Relaxed structures from a DFT study of these cases:
- the reaction In(hfac)* + Hhfac(g) → In(hfac)2* + H* (on O) at a top In atom (originally bonded to 5 O) on bare bixbyite In2O3(111)
- a top In atom (originally bonded to 5 O) carrying 1 hfac (the surface has 1 H on its O atoms) on bare bixbyite In2O3(111)
- a top In atom (originally bonded to 5 O) carrying 2 hfac (the surface has 2 H on its O atoms) on bare bixbyite In2O3(111)

They can include metastable forms and reference structures, such as a clean host or a free molecule. Learned potentials proposed many of the starting structures, and made any amorphous part.

A slab (C10F12H4In48O76), relaxed in r2SCAN+rVV10 with the first 40 atoms held:
150
Lattice="14.3236 0 0 -7.1618 12.4046 0 0 0 27.5" pbc="T T F"
O -0.072 6.263 6
O 1.769 9.211 6
O -1.705 9.331 6
O 3.417 6.011 6.369
O -3.668 6.436 6.37
O 0.243 12.359 6.369
O 10.505 0.03 6.508
O 8.788 2.981 6.468
O 1.933 3.287 6.508
O 5.347 3.3 6.468
O 7.343 6.12 6.468
O 9.039 9.083 6.508
In -0.003 8.268 6.784
In 6.966 1.944 6.857
In 9.152 5.06 6.857
In 5.36 5.396 6.857
In -1.804 5.543 6.966
In 3.259 8.071 6.965
In -1.463 11.191 6.966
In 10.611 2.016 7.104
In 3.6 2.203 7.105
In 1.517 5.307 7.093
In 7.267 8.181 7.105
In -3.327 8.433 7.094
In 1.802 11.065 7.093
In 0.326 2.225 7.333
In -5.4 11.005 7.333
In 5.066 11.575 7.333
O 1.904 0.682 7.372
O 12.775 1.308 7.37
O 6.798 10.41 7.373
O 5.116 0.781 7.595
O 11.085 4.04 7.595
O 5.277 7.579 7.595
O -0.346 4.232 7.854
O 3.665 9.989 7.854
O -3.326 10.585 7.854
O 1.596 7.308 8.069
O -1.633 7.364 8.07
O 0.03 10.133 8.069
O 8.794 5.146 8.949
O 7.218 2.191 8.969
O 5.46 5.047 8.953
O 10.516 1.808 9.234
O 3.479 2.384 9.243
O 7.491 8.2 9.226
O 1.937 4.864 9.368
O -3.912 8.288 9.364
O 1.973 11.654 9.365
O 0.307 1.985 9.463
O -5.602 11.16 9.47
O 5.281 11.683 9.471
In 10.511 3.99 9.732
In 5.347 1.293 9.784
In 12.583 1.358 9.799
In 5.6 7.124 9.756
In 6.849 10.206 9.795
In 2.038 0.846 9.861
In 0.016 4.134 9.973
In 7.153 4.14 9.97
In -3.59 10.329 9.97
In 3.572 10.336 9.965
In 1.727 6.915 10.126
In -2.038 7.421 10.129
In 0.294 10.463 10.117
In 8.716 1.135 10.209
In 3.813 4.285 10.193
In 8.97 6.976 10.183
O -1.947 3.397 10.536
O -0.323 6.231 10.52
O 1.878 9.025 10.452
O -1.578 9.527 10.476
O 5.181 9.035 10.574
O -3.279 12.382 10.597
O 10.829 5.875 10.697
O 3.809 6.468 10.689
O 6.837 0.069 10.764
O 5.534 3.119 11.036
O 8.881 3.214 10.991
O 7.112 6.078 10.981
O 7.152 10.498 11.838
O 1.585 0.992 11.934
O 12.785 0.991 11.88
H 6.69 2.435 12.057
O 0.3 3.922 12.105
O -3.861 10.066 12.076
O 3.509 10.698 12.081
O 3.233 4.254 12.286
O 9.068 0.721 12.386
O 1.567 6.999 12.423
O 9.19 7.476 12.358
O -1.909 7.558 12.553
In 2.096 9.114 12.596
In -1.789 9.631 12.614
O 0.351 10.226 12.567
In -1.589 3.006 12.723
In -0.294 6.021 12.704
In 10.707 6.08 12.827
In 3.641 6.286 12.829
In 5.358 9.583 12.842
In -3.827 12.24 12.838
In -0.052 12.366 12.933
In 11.091 0.172 12.985
O 6.899 2.237 13.003
In 1.861 2.836 13.05
In 8.63 9.463 12.987
In 7.187 12.328 13.033
In 9.073 2.878 13.088
In 7.338 6.333 13.092
In 5.012 3.354 13.377
O -1.998 4.955 13.386
O 5.48 5.394 13.428
O -1.907 11.547 13.404
O 8.954 4.953 13.459
O 3.795 8.267 13.459
O 3.653 1.809 13.563
O 10.987 2.222 13.611
O 6.921 8.327 13.587
O -5.46 11.351 13.921
O 5.458 11.46 13.909
O 0.067 1.992 14.078
O 0.759 5.281 14.518
H -0.031 1.99 15.037
O 7.396 0.437 15.077
O 3.127 4.047 15.079
F 2.657 11.67 15.062
F -0.474 7.522 15.274
O 6.327 3.341 15.378
C 8.354 1.063 15.582
C 0.785 5.579 15.741
C 8.521 2.438 15.788
C 7.49 3.427 15.768
F 7.266 5.814 15.856
C 9.492 0.139 16.074
H 9.463 2.743 16.22
C -0.303 6.554 16.216
C 2.807 4.335 16.252
F 10.614 0.756 16.429
C 7.894 4.775 16.438
F 9.21 5.022 16.4
F -1.48 5.936 16.361
C 1.695 5.091 16.664
F 4.254 2.66 17.1
F 1.907 11.8 17.092
C 3.769 3.872 17.365
F -0.005 7.16 17.363
F 4.793 4.733 17.469
F 7.528 4.749 17.725
H 1.586 5.343 17.707
F 3.164 3.819 18.564

A slab (C10F12H4In48O76), relaxed in r2SCAN+rVV10 with the first 40 atoms held:
150
Lattice="14.3236 0 0 -7.1618 12.4046 0 0 0 27.5" pbc="T T F"
O -0.072 6.263 6
O 1.769 9.211 6
O -1.705 9.331 6
O 3.417 6.011 6.369
O -3.668 6.436 6.37
O 0.243 12.359 6.369
O 10.505 0.03 6.508
O 8.788 2.981 6.468
O 1.933 3.287 6.508
O 5.347 3.3 6.468
O 7.343 6.12 6.468
O 9.039 9.083 6.508
In -0.003 8.268 6.784
In 6.966 1.944 6.857
In 9.152 5.06 6.857
In 5.36 5.396 6.857
In -1.804 5.543 6.966
In 3.259 8.071 6.965
In -1.463 11.191 6.966
In 10.611 2.016 7.104
In 3.6 2.203 7.105
In 1.517 5.307 7.093
In 7.267 8.181 7.105
In -3.327 8.433 7.094
In 1.802 11.065 7.093
In 0.326 2.225 7.333
In -5.4 11.005 7.333
In 5.066 11.575 7.333
O 1.904 0.682 7.372
O 12.775 1.308 7.37
O 6.798 10.41 7.373
O 5.116 0.781 7.595
O 11.085 4.04 7.595
O 5.277 7.579 7.595
O -0.346 4.232 7.854
O 3.665 9.989 7.854
O -3.326 10.585 7.854
O 1.596 7.308 8.069
O -1.633 7.364 8.07
O 0.03 10.133 8.069
O 7.235 2.187 8.941
O 8.81 5.179 8.938
O 5.444 5.029 8.966
O 10.519 1.808 9.233
O 7.483 8.202 9.23
O 3.499 2.396 9.254
O 1.935 4.866 9.381
O -3.915 8.293 9.366
O 1.969 11.657 9.36
O 0.31 1.988 9.464
O -5.608 11.162 9.469
O 5.28 11.686 9.469
In 5.351 1.245 9.733
In 10.519 3.999 9.732
In 12.58 1.362 9.799
In 5.594 7.123 9.765
In 6.841 10.208 9.796
In 2.038 0.848 9.858
In 7.188 4.152 9.915
In 0.009 4.144 9.973
In -3.599 10.332 9.978
In 3.564 10.343 9.964
In 1.726 6.92 10.135
In -2.038 7.429 10.135
In 0.29 10.467 10.126
In 8.706 1.142 10.201
In 3.802 4.288 10.226
In 8.969 6.99 10.196
O -1.944 3.405 10.53
O -0.325 6.239 10.527
O 1.874 9.023 10.458
O -1.59 9.534 10.473
O 5.169 9.037 10.573
O -3.291 12.389 10.603
O 6.817 0.062 10.728
O 10.83 5.883 10.707
O 3.81 6.457 10.715
O 5.613 3.054 10.964
O 8.88 3.236 10.953
O 7.105 6.068 10.977
H 6.175 2.705 11.808
O 7.132 10.517 11.838
O 1.587 0.993 11.933
O 12.763 1.006 11.882
O 0.29 3.928 12.101
O -3.873 10.082 12.089
O 3.487 10.72 12.075
O 3.296 4.217 12.323
O 9.001 0.742 12.371
O 1.563 6.998 12.441
O 9.184 7.486 12.36
O -1.907 7.575 12.565
In 2.069 9.135 12.602
In -1.787 9.659 12.612
O 0.332 10.272 12.552
In -1.633 3.018 12.721
In -0.292 6.024 12.717
In 10.7 6.084 12.837
In 5.333 9.602 12.842
In 7.016 0.095 12.913
In 3.645 6.274 12.863
In -3.858 12.259 12.869
In 11.04 0.204 12.975
O 6.771 2.314 13.002
In 1.848 2.839 13.015
In 8.612 9.474 12.983
In 7.155 12.342 13.038
In 8.921 2.89 13.055
In 7.324 6.334 13.093
O -1.991 4.968 13.399
O 3.775 8.278 13.45
O -1.938 11.58 13.409
O 10.896 2.262 13.547
O 8.939 4.968 13.461
O 5.484 5.392 13.489
O 6.9 8.335 13.569
O 3.581 1.825 13.698
In 5.007 3.35 13.744
O -5.496 11.361 13.928
O 5.416 11.486 13.902
O 0.035 2.007 14.065
O 0.864 5.227 14.514
H -0.052 1.99 15.025
F 2.607 11.638 15.021
O 7.378 0.449 15.107
O 3.343 4.207 15.183
F -0.862 7.045 15.378
C 8.35 1.045 15.615
O 6.344 3.338 15.573
C 0.772 5.372 15.76
C 8.542 2.412 15.865
C 7.537 3.411 15.89
F 7.349 5.797 15.926
C 9.488 0.095 16.055
H 9.508 2.698 16.253
C 2.895 4.322 16.347
C -0.485 6.1 16.273
F 10.631 0.69 16.384
F 9.294 4.988 16.446
F -1.506 5.249 16.419
C 7.976 4.764 16.517
C 1.674 4.906 16.709
F 1.925 11.747 17.077
F 4.258 2.593 17.209
F -0.287 6.713 17.441
C 3.792 3.812 17.492
F 4.83 4.642 17.662
F 7.634 4.775 17.813
H 1.444 5.031 17.756
F 3.137 3.737 18.661

A slab (C10F12H4In48O76), relaxed in r2SCAN+rVV10 with the first 40 atoms held:
150
Lattice="14.3236 0 0 -7.1618 12.4046 0 0 0 27.5" pbc="T T F"
O -0.072 6.263 6
O 1.769 9.211 6
O -1.705 9.331 6
O 3.417 6.011 6.369
O -3.668 6.436 6.37
O 0.243 12.359 6.369
O 10.505 0.03 6.508
O 8.788 2.981 6.468
O 1.933 3.287 6.508
O 5.347 3.3 6.468
O 7.343 6.12 6.468
O 9.039 9.083 6.508
In -0.003 8.268 6.784
In 6.966 1.944 6.857
In 9.152 5.06 6.857
In 5.36 5.396 6.857
In -1.804 5.543 6.966
In 3.259 8.071 6.965
In -1.463 11.191 6.966
In 10.611 2.016 7.104
In 3.6 2.203 7.105
In 1.517 5.307 7.093
In 7.267 8.181 7.105
In -3.327 8.433 7.094
In 1.802 11.065 7.093
In 0.326 2.225 7.333
In -5.4 11.005 7.333
In 5.066 11.575 7.333
O 1.904 0.682 7.372
O 12.775 1.308 7.37
O 6.798 10.41 7.373
O 5.116 0.781 7.595
O 11.085 4.04 7.595
O 5.277 7.579 7.595
O -0.346 4.232 7.854
O 3.665 9.989 7.854
O -3.326 10.585 7.854
O 1.596 7.308 8.069
O -1.633 7.364 8.07
O 0.03 10.133 8.069
O 7.202 2.207 8.96
O 5.458 5.038 8.964
O 8.795 5.143 8.951
O 10.529 1.804 9.227
O 3.481 2.392 9.245
O 7.489 8.203 9.226
O 1.93 4.856 9.372
O -3.915 8.302 9.376
O 1.977 11.649 9.353
O 0.313 1.995 9.469
O -5.596 11.153 9.469
O 5.289 11.684 9.471
In 10.511 3.999 9.731
In 2.044 0.834 9.828
In 5.342 1.3 9.766
In 12.59 1.357 9.8
In 5.604 7.114 9.786
In 6.852 10.201 9.799
In 0.002 4.149 9.976
In 7.155 4.154 9.993
In -3.585 10.334 9.981
In 3.579 10.336 9.96
In 1.734 6.907 10.132
In -2.041 7.43 10.128
In 0.3 10.442 10.103
In 8.715 1.135 10.156
In 3.81 4.298 10.206
In 8.967 6.982 10.203
O 1.886 9.022 10.44
O -1.949 3.392 10.539
O -0.33 6.235 10.515
O -1.578 9.538 10.489
O 5.179 9.037 10.575
O -3.272 12.392 10.608
O 6.841 0.063 10.709
O 10.837 5.886 10.68
O 3.802 6.458 10.714
O 8.874 3.165 10.958
O 7.137 6.088 10.991
O 5.543 3.086 11.064
O 7.149 10.51 11.84
O 1.57 0.935 11.896
O 12.771 0.996 11.889
H 6.7 2.392 12.11
O 0.283 3.95 12.137
O -3.841 10.1 12.111
O 3.497 10.71 12.07
O 3.188 4.221 12.287
O 9.056 0.7 12.394
O 1.554 6.995 12.407
O 9.196 7.499 12.368
O -1.912 7.576 12.548
O 0.356 10.235 12.536
In 2.096 9.102 12.579
In -1.782 9.641 12.636
In -1.621 3.009 12.732
In -0.313 6.043 12.707
In 10.723 6.114 12.822
In 5.35 9.572 12.84
In -0.044 12.352 12.827
In 1.819 2.763 12.928
In 3.614 6.274 12.903
In -3.829 12.245 12.859
In 11.085 0.167 12.986
In 8.628 9.464 13.002
In 7.165 12.311 13.044
O 6.913 2.183 13.057
In 9.08 2.865 13.053
O 5.492 5.367 13.239
In 7.347 6.326 13.165
In 4.988 3.359 13.301
O 9.022 4.913 13.284
O -2.004 4.948 13.353
O -1.867 11.591 13.429
O 3.78 8.293 13.457
O 3.588 1.836 13.619
O 10.959 2.195 13.642
O 6.913 8.346 13.569
O -5.468 11.362 13.934
O 5.426 11.453 13.924
O 0.051 1.975 14.051
O 0.309 6.012 14.807
H -0.006 1.984 15.013
O 3.059 5.549 14.97
F -0.46 8.872 15.087
F 7.729 0.627 15.261
O 5.806 3.267 15.388
O 7.441 5.715 15.397
F 9.968 6.559 15.396
C 0.584 6.846 15.7
C 6.892 2.832 15.817
C 8.281 4.891 15.778
F -1.743 7.323 15.906
C 8.105 3.503 16.006
F 10.672 4.591 15.99
C 2.944 6.304 15.966
F 5.126 7.199 16.02
C -0.531 7.859 16.019
F 5.733 0.767 16.125
C 6.924 1.322 16.18
C 9.674 5.46 16.151
H 8.931 2.951 16.436
C 1.789 6.978 16.382
C 4.24 6.541 16.77
F 4.773 5.371 17.138
H 1.852 7.655 17.219
F -0.424 8.43 17.215
F 7.472 1.08 17.369
F 9.674 5.867 17.426
F 4.03 7.262 17.887

A slab (C10F12H4In48O76), relaxed in r2SCAN+rVV10 with the first 40 atoms held:
150
Lattice="14.3236 0 0 -7.1618 12.4046 0 0 0 27.5" pbc="T T F"
O -0.072 6.263 6
O 1.769 9.211 6
O -1.705 9.331 6
O 3.417 6.011 6.369
O -3.668 6.436 6.37
O 0.243 12.359 6.369
O 10.505 0.03 6.508
O 8.788 2.981 6.468
O 1.933 3.287 6.508
O 5.347 3.3 6.468
O 7.343 6.12 6.468
O 9.039 9.083 6.508
In -0.003 8.268 6.784
In 6.966 1.944 6.857
In 9.152 5.06 6.857
In 5.36 5.396 6.857
In -1.804 5.543 6.966
In 3.259 8.071 6.965
In -1.463 11.191 6.966
In 10.611 2.016 7.104
In 3.6 2.203 7.105
In 1.517 5.307 7.093
In 7.267 8.181 7.105
In -3.327 8.433 7.094
In 1.802 11.065 7.093
In 0.326 2.225 7.333
In -5.4 11.005 7.333
In 5.066 11.575 7.333
O 1.904 0.682 7.372
O 12.775 1.308 7.37
O 6.798 10.41 7.373
O 5.116 0.781 7.595
O 11.085 4.04 7.595
O 5.277 7.579 7.595
O -0.346 4.232 7.854
O 3.665 9.989 7.854
O -3.326 10.585 7.854
O 1.596 7.308 8.069
O -1.633 7.364 8.07
O 0.03 10.133 8.069
O 7.217 2.202 8.936
O 8.811 5.182 8.943
O 5.448 5.014 8.977
O 10.531 1.806 9.225
O 7.484 8.205 9.232
O 3.507 2.401 9.258
O 1.927 4.861 9.372
O -3.921 8.307 9.379
O 1.975 11.651 9.351
O 0.313 1.99 9.469
O -5.604 11.163 9.472
O 5.283 11.686 9.472
In 5.346 1.251 9.718
In 10.519 4.007 9.735
In 12.585 1.36 9.804
In 5.61 7.118 9.784
In 6.845 10.208 9.805
In 2.04 0.845 9.861
In 7.195 4.166 9.94
In 0.001 4.146 9.976
In -3.598 10.339 9.988
In 3.57 10.34 9.966
In 1.726 6.917 10.127
In -2.043 7.437 10.131
In 0.296 10.451 10.114
In 8.71 1.141 10.156
In 3.791 4.298 10.218
In 8.963 6.995 10.225
O -1.947 3.401 10.536
O -0.331 6.24 10.512
O 1.877 9.025 10.451
O -1.59 9.543 10.483
O 5.17 9.038 10.579
O -3.284 12.398 10.615
O 6.818 0.056 10.678
O 10.839 5.895 10.691
O 3.81 6.456 10.7
O 8.873 3.19 10.925
O 5.633 3.028 11.008
O 7.114 6.075 11.006
H 6.163 2.682 11.819
O 7.13 10.533 11.845
O 1.584 0.978 11.935
O 12.752 1.009 11.893
O 0.284 3.94 12.116
O -3.855 10.113 12.119
O 3.48 10.713 12.082
O 3.269 4.198 12.3
O 9.001 0.712 12.353
O 1.573 6.987 12.392
O 9.191 7.51 12.371
O 0.337 10.287 12.536
O -1.895 7.588 12.563
In 2.062 9.117 12.596
In -1.78 9.666 12.627
In -1.654 3.024 12.734
In -0.301 6.033 12.698
In 7.017 0.087 12.811
In 10.718 6.114 12.83
In 5.325 9.591 12.846
In 3.637 6.267 12.854
In -3.857 12.267 12.897
In 11.037 0.2 12.978
In 1.825 2.82 12.994
In 8.92 2.863 13.032
In 8.609 9.477 12.999
O 6.796 2.239 13.127
In 7.142 12.339 13.053
In 7.343 6.325 13.189
O 9.002 4.926 13.281
O -1.992 4.97 13.379
O 5.471 5.376 13.39
O -1.903 11.606 13.443
O 3.758 8.271 13.461
O 10.874 2.24 13.571
O 6.888 8.35 13.55
O 3.548 1.844 13.738
In 4.965 3.375 13.739
O -5.502 11.369 13.944
O 5.39 11.48 13.92
O 0.017 2.003 14.06
O 0.72 5.529 14.6
F 0.155 8.293 14.941
H -0.051 2.011 15.021
O 3.295 4.534 15.163
F 8.164 0.821 15.331
F 10.145 6.691 15.308
O 7.599 5.841 15.468
O 6.052 3.366 15.615
C 0.959 6.19 15.645
C 7.177 2.939 15.948
C 8.468 5.05 15.857
F -1.284 6.954 15.854
C -0.01 7.349 15.925
F 6.12 0.804 16.058
C 8.355 3.662 16.118
F 10.865 4.813 16.132
C 7.282 1.416 16.218
C 9.85 5.674 16.184
C 3.052 5.085 16.261
H 9.23 3.136 16.477
C 1.998 5.973 16.535
F 0.184 7.96 17.087
F 5.198 5.381 17.235
F 7.752 1.147 17.437
C 4.015 4.8 17.438
F 9.829 6.229 17.399
H 1.998 6.502 17.474
F 4.189 3.482 17.58
F 3.533 5.266 18.605
